Relaxed crystal structures

Ag2P2O7 (C2/m), relaxed in r2SCAN:
{"group": "C2/m", "cell": {"a": 7.206, "b": 8.866, "c": 4.581, "beta": 107.92}, "sites": [["Ag", "4g", 0, 0.3053, 0], ["P", "4i", 0.1974, 0, 0.4163], ["O", "2c", 0, 0, 0.5], ["O", "4i", 0.3637, 0, 0.7248], ["O", "8j", 0.2069, 0.1434, 0.2424]]}
